Relaxed crystal structures

PbPo (Fm-3m), relaxed in r2SCAN:
{"group": "Fm-3m", "cell": {"a": 6.667}, "sites": [["Pb", "4a", 0, 0, 0], ["Po", "4b", 0.5, 0.5, 0.5]]}

Rb2SiSb2 (Ibam), relaxed in r2SCAN:
{"group": "Ibam", "cell": {"a": 7.656, "b": 14.689, "c": 7.028}, "sites": [["Rb", "8j", 0.1689, 0.3602, 0], ["Si", "4a", 0, 0, 0.25], ["Sb", "8j", 0.161, 0.1015, 0]]}

Tl5BiTe4 (C2/m), relaxed in r2SCAN:
{"group": "C2/m", "cell": {"a": 20.287, "b": 4.582, "c": 8.226, "beta": 105.96}, "sites": [["Tl", "2a", 0, 0, 0], ["Tl", "4i", 0.2996, 0, 0.3914], ["Tl", "4i", 0.3195, 0, 0.9026], ["Bi", "2c", 0, 0, 0.5], ["Te", "4i", 0.1364, 0, 0.8049], ["Te", "4i", 0.4387, 0, 0.6808]]}
